Relaxed surfaces of YHfN2 (R-3m)

Miller indices refer to the conventional cell with roughly a = 3.3 Å, c = 16.2 Å. A slab's termination, or an adsorbate's site, needn't be the most stable one. Unless it was free, the lattice is the bulk crystal's, which may come from another functional.

A (10-14) slab (6 Hf, 12 N and 6 Y atoms), relaxed in r2SCAN:
24
Lattice="3.2969 0 0 0 6.6656 0 0 0 27.1732" pbc="T T F"
Y 1.648 1.758 7.725
N 0 3.575 7.697
N 0 6.64 7.786
Hf 1.648 5.097 7.893
N 1.648 5.174 9.977
Hf 0 0.104 10.087
N 1.648 1.627 10.094
Y 0 3.372 10.104
N 0 0.145 12.353
Hf 1.648 1.703 12.412
Y 1.648 5.035 12.408
N 0 3.259 12.517
N 1.648 1.776 14.656
Y 0 0 14.765
Hf 0 3.332 14.761
N 1.648 4.89 14.821
Y 1.648 1.663 17.069
N 0 3.408 17.079
Hf 1.648 4.931 17.086
N 0 6.527 17.196
Hf 0 6.603 19.28
Y 0 3.277 19.448
N 1.648 5.061 19.387
N 1.648 1.46 19.477

A (10-14) slab with Y2 beyond the crystal's formula (10 Hf, 20 N and 12 Y atoms), relaxed in r2SCAN:
42
Lattice="3.2969 0 0 0 13.3311 0 0 0 27.1732" pbc="T T F"
Y 1.648 1.481 7.595
Y 1.648 8.472 7.717
N 0 10.15 7.766
N 0 13.18 7.807
Hf 1.648 11.673 7.961
Y 0 3.455 9.939
N 1.648 1.613 10.049
N 1.648 11.798 10.032
Hf 0 0.102 10.074
N 1.648 5.213 10.088
Hf 0 6.691 10.149
N 1.648 8.278 10.163
Y 0 9.971 10.154
N 0 0.142 12.334
Hf 1.648 1.707 12.335
N 0 6.811 12.338
N 0 3.253 12.395
Y 1.648 5.005 12.429
Hf 1.648 8.368 12.429
Y 1.648 11.689 12.431
N 0 9.914 12.566
N 1.648 1.786 14.607
Y 0 0.011 14.742
Hf 0 3.332 14.744
Y 0 6.696 14.744
N 1.648 4.889 14.836
N 1.648 8.448 14.778
Hf 0 9.993 14.838
N 1.648 11.558 14.84
Y 1.648 1.729 17.019
N 0 3.423 17.01
Hf 1.648 5.01 17.025
N 0 6.488 17.086
N 0 10.088 17.124
Hf 1.648 11.598 17.1
N 0 13.234 17.141
Y 1.648 8.245 17.234
Hf 0 0.027 19.212
N 1.648 1.551 19.407
N 1.648 11.852 19.366
Y 0 3.229 19.456
Y 0 10.22 19.578
